Relaxed crystal structures

Hf6FePb2 (P-62m), relaxed in r2SCAN:
{"group": "P-62m", "cell": {"a": 7.996, "c": 3.456}, "sites": [["Hf", "3f", 0.3796, 0, 0], ["Hf", "3g", 0.7608, 0, 0.5], ["Fe", "1a", 0, 0, 0], ["Pb", "2d", "1/3", "2/3", 0.5]]}

Hf3MnN (Cmcm), relaxed in r2SCAN:
{"group": "Cmcm", "cell": {"a": 3.234, "b": 11.545, "c": 8.806}, "sites": [["Hf", "4c", 0, 0.0456, 0.25], ["Hf", "8f", 0, 0.3695, 0.0468], ["Mn", "4c", 0, 0.7439, 0.25], ["N", "4a", 0, 0, 0]]}
